Relaxed structures: Im-3m W(110) on R-3m MgCN2(01-12)

12 cells of W(110) on 5 of MgCN2(01-12), with [1-1-5] along [4-3-11]; the film is strained by +0.3% and −3.3% in the plane and +1.4% along its normal. The learned potential PET-MAD placed the film on the substrate, for up to three pairs of terminations. DFT then relaxed up to 6 Å on each side of the interface, with the rest of the substrate held and the rest of the film rigid, and the same atoms of each slab alone.

The interface (C35Mg35N70W72), relaxed in r2SCAN+rVV10:
212
Lattice="-6.4857 5.0642 0 -3.2429 -10.1284 0 0 0 43.2" pbc="T T F"
N -4.866 -7.65 6.627
N -8.109 -2.586 6.627
N -4.866 -2.586 6.627
N -1.623 -2.585 6.627
N -4.866 2.479 6.627
C -4.864 -8.814 6.953
C -8.107 -3.75 6.953
C -4.864 -3.75 6.953
C -1.621 -3.75 6.953
C -4.864 1.314 6.953
Mg -6.487 -6.347 7.067
Mg -3.244 -6.347 7.067
Mg -6.487 -1.283 7.067
Mg -3.244 -1.283 7.067
Mg -6.487 3.781 7.067
N -8.108 -4.931 7.321
N -4.865 -4.931 7.321
N -1.622 -4.931 7.321
N -4.865 0.133 7.321
N -1.622 0.133 7.321
N -6.487 -6.572 9.199
N -3.244 -6.572 9.199
N -6.487 -1.508 9.199
N -3.244 -1.508 9.199
N -6.487 3.556 9.199
C -3.244 -7.718 9.613
Mg -8.108 -5.183 9.562
Mg -4.866 -5.183 9.562
C -6.487 -2.653 9.613
C -3.244 -2.653 9.613
Mg -8.108 -0.119 9.562
Mg -4.866 -0.119 9.562
Mg -1.623 -0.119 9.562
C -6.487 2.411 9.613
C -3.244 2.411 9.613
N -3.243 -8.866 10.025
N -6.486 -3.801 10.025
N -3.243 -3.801 10.025
N -6.486 1.263 10.025
N -3.243 1.263 10.025
N -8.107 -5.547 11.744
N -4.864 -5.547 11.744
N -8.107 -0.482 11.744
N -4.864 -0.482 11.744
N -1.621 -0.482 11.744
Mg -3.243 -9.217 12.197
C -4.864 -6.685 12.197
Mg -6.486 -4.153 12.197
Mg -3.243 -4.153 12.197
C -8.107 -1.621 12.197
C -4.864 -1.621 12.197
C -1.621 -1.621 12.197
Mg -6.486 0.911 12.197
Mg -3.243 0.911 12.197
C -4.864 3.443 12.197
N -4.864 -7.824 12.65
N -8.107 -2.76 12.65
N -4.864 -2.76 12.65
N -1.621 -2.76 12.65
N -4.864 2.304 12.65
N -3.243 -9.572 14.354
N -6.486 -4.508 14.354
N -3.243 -4.508 14.354
N -6.486 0.556 14.354
N -3.243 0.556 14.354
Mg -4.864 -8.179 14.807
C -6.486 -5.647 14.807
C -3.243 -5.647 14.807
Mg -8.107 -3.115 14.807
Mg -4.864 -3.115 14.807
Mg -1.621 -3.115 14.807
C -6.486 -0.583 14.807
C -3.243 -0.583 14.807
Mg -4.864 1.949 14.807
C -6.486 4.481 14.807
N -6.486 -6.786 15.26
N -3.243 -6.786 15.26
N -6.486 -1.721 15.26
N -3.243 -1.721 15.26
N -6.486 3.343 15.26
N -4.864 -8.534 16.963
N -8.107 -3.47 16.963
N -4.864 -3.47 16.963
N -1.621 -3.47 16.963
N -4.864 1.594 16.963
Mg -6.486 -7.141 17.416
Mg -3.243 -7.141 17.416
C -8.107 -4.609 17.416
C -4.864 -4.609 17.416
C -1.621 -4.609 17.416
Mg -6.486 -2.077 17.416
Mg -3.243 -2.077 17.416
C -4.864 0.455 17.416
C -1.621 0.456 17.416
Mg -6.486 2.988 17.416
N -8.107 -5.747 17.869
N -4.864 -5.747 17.869
N -8.107 -0.683 17.869
N -4.864 -0.683 17.869
N -1.621 -0.683 17.869
N -6.481 -7.514 19.579
N -3.23 -7.496 19.591
N -6.485 -2.428 19.577
N -3.255 -2.446 19.56
N -6.489 2.61 19.56
C -3.25 -8.643 20.024
Mg -8.109 -6.1 20.021
Mg -4.864 -6.099 20.03
C -6.48 -3.558 20.047
C -3.241 -3.568 20.047
Mg -1.628 -1.053 20.009
Mg -8.092 -1.026 20.041
Mg -4.867 -1.04 20.035
C -3.244 1.474 20.029
C -6.48 1.49 20.053
N -3.267 -9.787 20.455
N -6.473 -4.687 20.517
N -3.228 -4.691 20.532
N -3.248 0.335 20.476
N -6.472 0.37 20.547
N -1.655 -1.494 22.136
N -4.894 3.651 22.136
N -4.864 -6.463 22.161
N -4.855 -1.49 22.196
N -8.048 -1.382 22.203
C -4.871 -7.61 22.578
C -8.156 -2.534 22.603
C -4.809 2.518 22.582
Mg -3.216 -5.16 22.661
Mg -6.533 -5.083 22.703
C -1.642 -2.544 22.748
Mg -6.429 -0.025 22.744
Mg -3.228 -0.042 22.689
Mg -0.048 -0.046 22.66
C -4.829 -2.559 22.773
N -4.876 -8.763 22.995
N -8.236 -3.685 23.008
N -4.744 1.377 23.029
N -4.81 -3.692 23.302
N -1.632 -3.666 23.296
W -4.866 -8.851 25.24
W -3.27 -3.777 25.227
W -8.601 -3.825 25.27
W -4.396 1.319 25.294
W -5.9 -3.835 25.388
W -7.104 1.343 25.379
W -6.745 -6.319 25.51
W -4.018 -6.318 25.487
W -7.826 -1.236 25.485
W -5.132 -1.233 25.51
W -2.441 -1.211 25.511
W -6.226 3.849 25.521
W -5.813 -7.617 27.634
W -3.114 -7.615 27.612
W -7.688 -5.056 27.644
W -2.278 -5.059 27.629
W -4.975 -5.046 27.618
W -1.486 -2.553 27.641
W -6.897 -2.54 27.63
W -4.178 -2.54 27.639
W -6.055 0.004 27.635
W -3.35 0.012 27.631
W -0.653 0.011 27.638
W -5.264 2.509 27.656
W -4.854 -8.866 29.906
W -6.74 -6.337 29.898
W -4.041 -6.34 29.899
W -8.635 -3.805 29.906
W -5.934 -3.807 29.904
W -3.234 -3.805 29.906
W -7.828 -1.275 29.895
W -5.124 -1.274 29.898
W -2.422 -1.27 29.906
W -7.019 1.262 29.913
W -4.317 1.262 29.913
W -6.206 3.79 29.903
W -5.799 -7.605 32.169
W -3.097 -7.605 32.169
W -7.691 -5.073 32.169
W -4.989 -5.073 32.169
W -2.286 -5.073 32.169
W -6.88 -2.541 32.169
W -4.178 -2.541 32.169
W -1.475 -2.541 32.169
W -6.07 -0.009 32.169
W -3.367 -0.009 32.169
W -0.665 -0.009 32.169
W -5.259 2.524 32.169
W -6.743 -6.34 34.422
W -4.04 -6.34 34.422
W -8.634 -3.808 34.422
W -5.932 -3.808 34.422
W -3.23 -3.808 34.422
W -7.824 -1.276 34.422
W -5.121 -1.276 34.422
W -2.419 -1.276 34.422
W -7.013 1.256 34.422
W -4.311 1.256 34.422
W -1.608 1.256 34.422
W -6.202 3.788 34.422
W -5.796 -7.609 36.604
W -3.093 -7.609 36.604
W -7.687 -5.076 36.604
W -4.985 -5.076 36.604
W -2.283 -5.076 36.604
W -6.877 -2.544 36.604
W -4.174 -2.544 36.604
W -1.472 -2.544 36.604
W -6.066 -0.012 36.604
W -3.364 -0.012 36.604
W -0.661 -0.012 36.604
W -5.255 2.52 36.604

The strained slab of Im-3m W(110) alone (W72), relaxed in r2SCAN+rVV10:
72
Lattice="-6.4857 5.0642 0 -3.2429 -10.1284 0 0 0 25.6" pbc="T T F"
W -6.744 -6.341 7.195
W -4.041 -6.341 7.195
W -8.636 -3.809 7.195
W -5.933 -3.809 7.195
W -3.231 -3.809 7.195
W -7.825 -1.277 7.195
W -5.122 -1.277 7.195
W -2.42 -1.277 7.195
W -7.014 1.255 7.195
W -4.312 1.255 7.195
W -1.609 1.255 7.195
W -6.203 3.787 7.195
W -5.799 -7.606 9.4
W -3.097 -7.606 9.4
W -7.691 -5.074 9.4
W -4.988 -5.074 9.4
W -2.286 -5.074 9.4
W -6.88 -2.542 9.4
W -4.178 -2.542 9.4
W -1.475 -2.542 9.4
W -6.069 -0.009 9.4
W -3.367 -0.009 9.4
W -0.664 -0.009 9.4
W -5.258 2.523 9.4
W -6.745 -6.339 11.672
W -4.043 -6.339 11.672
W -8.637 -3.807 11.672
W -5.934 -3.807 11.672
W -3.232 -3.807 11.672
W -7.826 -1.275 11.672
W -5.124 -1.275 11.672
W -2.421 -1.275 11.672
W -7.015 1.257 11.672
W -4.313 1.257 11.672
W -1.611 1.257 11.672
W -6.205 3.789 11.672
W -5.799 -7.605 13.933
W -3.097 -7.605 13.933
W -7.691 -5.073 13.933
W -4.989 -5.073 13.933
W -2.287 -5.073 13.933
W -6.88 -2.541 13.933
W -4.178 -2.541 13.933
W -1.476 -2.541 13.933
W -6.07 -0.009 13.933
W -3.367 -0.009 13.933
W -0.665 -0.009 13.933
W -5.259 2.523 13.933
W -6.743 -6.341 16.186
W -4.041 -6.341 16.186
W -8.635 -3.809 16.186
W -5.932 -3.809 16.186
W -3.23 -3.809 16.186
W -7.824 -1.277 16.186
W -5.122 -1.277 16.186
W -2.419 -1.277 16.186
W -7.013 1.255 16.186
W -4.311 1.256 16.186
W -1.609 1.256 16.186
W -6.202 3.788 16.186
W -5.796 -7.609 18.368
W -3.093 -7.609 18.368
W -7.688 -5.077 18.368
W -4.985 -5.077 18.368
W -2.283 -5.077 18.368
W -6.877 -2.545 18.368
W -4.175 -2.545 18.368
W -1.472 -2.545 18.368
W -6.066 -0.013 18.368
W -3.364 -0.013 18.368
W -0.661 -0.013 18.368
W -5.255 2.519 18.368
